Relaxed structures: Ni6AlTe2

One point defect at a time was put into Ni6AlTe2: Ni-on-Te antisite (5-fold site); Te vacancy (8-fold site); Te interstitial. The perfect cell has 36 atoms. Its lattice was held, and the atoms relaxed.

Ni6AlTe2 (Cm), relaxed in r2SCAN:
{"group": "Cm", "cell": {"a": 5.231, "b": 5.231, "c": 9.782, "beta": 105.51}, "sites": [["Al", "2a", 0.4998, 0, 0.9995], ["Ni", "2a", 0.0005, 0, 0.0011], ["Ni", "2a", 0.3078, 0, 0.6161], ["Ni", "4b", 0.1624, 0.25, 0.8246], ["Ni", "4b", 0.338, 0.2499, 0.176], ["Te", "2a", 0.1746, 0, 0.3494], ["Te", "2a", 0.3191, 0.5, 0.638]]}

Ni6AlTe2 (Cm), relaxed in PBEsol:
{"group": "Cm", "cell": {"a": 5.2, "b": 5.2, "c": 9.698, "beta": 105.55}, "sites": [["Al", "2a", 0.4998, 0, 0.9994], ["Ni", "2a", 0.0003, 0, 0.0008], ["Ni", "2a", 0.3093, 0, 0.619], ["Ni", "4b", 0.161, 0.25, 0.8217], ["Ni", "4b", 0.3392, 0.2499, 0.1784], ["Te", "2a", 0.1765, 0, 0.3532], ["Te", "2a", 0.3164, 0.5, 0.6326]]}

A neutral Ni-on-Te antisite (5-fold site) in Ni6AlTe2 (Cm), 36-atom cell, spin-polarized, relaxed in r2SCAN:
36
Lattice="0 -7.3975 0 7.3975 0 0 -1.8494 -1.8494 9.426" pbc="T T T"
Ni 3.69 -7.389 0.012
Al 5.532 -5.529 0.014
Ni 0.008 -3.708 0.012
Ni 3.685 -3.712 0.003
Al 1.868 -1.865 0.014
Ni 5.547 -7.4 1.635
Ni -0.003 -1.85 1.635
Ni 1.854 -7.392 1.653
Ni 0.006 -5.544 1.653
Ni 3.697 -5.478 1.696
Ni 1.92 -3.701 1.696
Ni 5.466 -3.697 1.69
Ni 3.7 -1.932 1.69
Te -0.002 -7.4 3.283
Te 3.704 -7.409 3.281
Te -0.011 -3.694 3.281
Ni 3.715 -3.683 3.353
Ni -0.008 -7.405 5.815
Ni 3.704 -7.402 5.851
Te 1.88 -5.518 5.941
Te 5.519 -5.517 5.944
Ni -0.004 -3.693 5.851
Ni 3.703 -3.695 5.935
Te 1.88 -1.879 5.944
Te 5.517 -1.88 5.966
Ni 1.851 -7.396 7.722
Ni 0.001 -5.547 7.722
Ni 5.547 -7.392 7.751
Ni 3.698 -5.567 7.772
Ni 1.83 -3.7 7.772
Ni 5.567 -3.705 7.802
Ni 0.006 -1.85 7.751
Ni 3.693 -1.83 7.802
Ni -1.837 -9.234 9.425
Al 0.017 -7.38 9.419
Al 3.68 -3.718 9.423

A neutral Ni-on-Te antisite (5-fold site) in Ni6AlTe2 (Cm), 36-atom cell, spin-polarized, relaxed in PBEsol:
36
Lattice="0 -7.3538 0 7.3538 0 0 -1.8384 -1.8384 9.3433" pbc="T T T"
Ni 3.666 -7.346 0.01
Al 5.495 -5.495 0.02
Ni 0.008 -3.688 0.01
Al 1.858 -1.859 0.02
Al 5.495 -1.859 0.005
Ni 5.514 -7.356 1.649
Ni -0.002 -1.84 1.649
Ni 1.841 -7.35 1.663
Ni 0.004 -5.513 1.663
Ni 3.672 -5.444 1.716
Ni 1.91 -3.681 1.716
Ni 5.442 -3.676 1.705
Ni 3.677 -1.912 1.705
Te -0.004 -7.358 3.287
Te 3.682 -7.36 3.282
Te -0.006 -3.672 3.282
Ni 3.681 -3.672 3.352
Ni -0.006 -7.36 5.783
Ni 3.683 -7.357 5.815
Te 1.87 -5.484 5.834
Te 5.485 -5.482 5.837
Ni -0.003 -3.671 5.815
Te 1.872 -1.869 5.837
Ni 3.681 -3.673 5.888
Te 5.485 -1.869 5.867
Ni 1.839 -7.353 7.632
Ni 0.001 -5.515 7.632
Ni 5.515 -7.346 7.656
Ni 3.677 -5.533 7.678
Ni 1.821 -3.677 7.678
Ni 5.533 -3.685 7.705
Ni 0.008 -1.839 7.656
Ni 3.669 -1.82 7.705
Ni -1.827 -9.181 9.331
Al 0.019 -7.335 9.342
Ni 1.829 -5.525 9.34

A neutral Te vacancy (8-fold site) in Ni6AlTe2 (Cm), 36-atom cell, relaxed in r2SCAN:
35
Lattice="0 -7.3975 0 7.3975 0 0 -1.8494 -1.8494 9.426" pbc="T T T"
Ni 3.688 -0.011 0.005
Ni 5.549 -7.4 1.636
Ni 0.002 -5.553 1.645
Ni 3.696 -5.547 1.636
Ni 5.543 -3.697 1.645
Ni 1.847 -7.396 1.677
Ni 1.854 -3.702 1.682
Ni 3.7 -1.852 1.677
Ni -0.003 -1.844 1.682
Te -0.027 -7.371 3.329
Te 3.724 -7.373 3.319
Te -0.024 -3.723 3.314
Te 3.725 -3.726 3.329
Ni 3.745 -7.351 5.888
Ni -0.046 -7.349 5.894
Ni -0.045 -3.744 5.88
Ni 3.747 -3.745 5.894
Te 1.852 -5.549 6.02
Te 1.851 -1.847 6.015
Te 5.547 -1.847 6.02
Ni 5.549 -7.318 7.707
Ni -0.08 -5.542 7.699
Ni 3.778 -5.547 7.707
Ni 5.555 -3.778 7.699
Ni 1.848 -7.395 7.783
Ni 1.845 -3.702 7.772
Ni -0.003 -1.854 7.772
Ni 3.702 -1.85 7.783
Al -0.017 -7.383 9.407
Al 3.715 -7.382 9.405
Ni -1.841 -5.54 9.4
Ni 1.84 -5.539 9.399
Al -0.015 -3.713 9.425
Al 3.713 -3.715 9.407
Ni -1.84 -1.859 9.399

A neutral Te vacancy (8-fold site) in Ni6AlTe2 (Cm), 36-atom cell, relaxed in PBEsol:
35
Lattice="0 -7.3538 0 7.3538 0 0 -1.8384 -1.8384 9.3433" pbc="T T T"
Al 1.829 -1.848 0.003
Ni 5.516 -7.356 1.644
Ni 0.001 -5.521 1.648
Ni 3.675 -5.515 1.644
Ni 5.51 -3.676 1.648
Ni 1.836 -7.352 1.688
Ni 1.844 -3.68 1.689
Ni -0.003 -1.833 1.689
Ni 3.679 -1.84 1.688
Te -0.028 -7.327 3.333
Te 3.703 -7.328 3.326
Te -0.026 -3.702 3.317
Te 3.704 -3.705 3.333
Ni 3.737 -7.293 5.849
Ni -0.059 -3.736 5.837
Ni -0.06 -7.291 5.852
Te 1.841 -5.516 5.914
Ni 3.739 -3.737 5.852
Te 1.841 -1.836 5.912
Te 5.515 -1.836 5.914
Ni 5.517 -7.278 7.625
Ni -0.076 -5.509 7.617
Ni 3.752 -5.514 7.625
Ni 5.522 -3.753 7.617
Ni 1.837 -7.349 7.681
Ni 1.834 -3.682 7.671
Ni -0.005 -1.843 7.671
Ni 3.682 -1.84 7.681
Al -0.011 -7.345 9.328
Al 3.687 -7.344 9.323
Ni -1.829 -5.506 9.319
Ni 1.828 -5.506 9.313
Al 3.686 -3.688 9.328
Ni -1.829 -1.849 9.313
Ni 1.827 -1.85 9.34

A neutral Te interstitial in Ni6AlTe2 (Cm), 36-atom cell, relaxed in r2SCAN:
37
Lattice="0 -7.3975 0 7.3975 0 0 -1.8494 -1.8494 9.426" pbc="T T T"
Ni 1.85 -7.396 1.513
Ni 1.849 -3.7 1.521
Ni -0.001 -1.85 1.521
Ni 3.7 -1.849 1.513
Ni 5.547 -7.462 1.682
Ni 0.064 -5.55 1.689
Ni 3.635 -5.549 1.682
Ni 5.546 -3.635 1.689
Al 5.545 -5.552 3.158
Te 0.11 -7.508 3.261
Te 3.588 -7.508 3.259
Te 0.107 -3.592 3.265
Te 3.588 -3.588 3.261
Ni 3.687 -7.41 5.741
Ni 0.014 -7.409 5.758
Ni 0.01 -3.689 5.784
Ni 3.687 -3.685 5.758
Te 1.839 -5.539 5.884
Te 5.559 -5.538 5.863
Te 1.839 -1.859 5.94
Te 5.557 -1.86 5.884
Ni 1.804 -7.389 7.626
Ni 5.598 -7.398 7.59
Ni 3.698 -5.498 7.59
Ni 3.707 -1.895 7.626
Ni 0.005 -5.543 7.662
Ni 1.844 -3.703 7.692
Ni 5.553 -3.694 7.662
Ni -0.004 -1.855 7.692
Al -0.008 -7.39 9.303
Te 3.709 -7.388 9.288
Ni 1.844 -5.546 9.343
Ni 5.55 -5.546 9.342
Al -0.008 -3.707 9.297
Al 3.706 -3.706 9.303
Ni 1.848 -1.851 9.347
Ni 5.55 -1.855 9.343

A neutral Te interstitial in Ni6AlTe2 (Cm), 36-atom cell, relaxed in PBEsol:
37
Lattice="0 -7.3538 0 7.3538 0 0 -1.8384 -1.8384 9.3433" pbc="T T T"
Ni 1.84 -7.358 1.512
Ni 1.837 -3.673 1.518
Ni 0.004 -1.84 1.518
Ni 3.673 -1.837 1.512
Ni 5.514 -7.432 1.688
Ni 0.078 -5.517 1.694
Ni 3.599 -5.517 1.688
Ni 5.514 -3.599 1.694
Al 5.513 -5.518 3.135
Te 0.119 -7.473 3.26
Te 3.557 -7.473 3.261
Te 0.116 -3.561 3.268
Te 3.557 -3.558 3.26
Ni 0.007 -7.359 5.722
Ni 3.672 -7.358 5.71
Ni 3.671 -3.67 5.722
Te 1.829 -5.507 5.783
Te 5.526 -5.505 5.805
Ni 0.005 -3.672 5.751
Te 1.829 -1.848 5.84
Te 5.524 -1.847 5.783
Ni 5.554 -7.362 7.515
Ni 1.804 -7.346 7.536
Ni 3.669 -5.477 7.515
Ni 3.685 -1.873 7.536
Ni 0.01 -5.515 7.578
Ni 1.837 -3.682 7.596
Ni 5.515 -3.667 7.578
Ni -0.005 -1.84 7.596
Al -0.005 -7.349 9.217
Te 3.683 -7.348 9.227
Al -0.005 -3.682 9.206
Al 3.681 -3.682 9.217
Ni 1.838 -5.516 9.259
Ni 5.514 -5.517 9.258
Ni 1.84 -1.837 9.259
Ni 5.514 -1.839 9.259
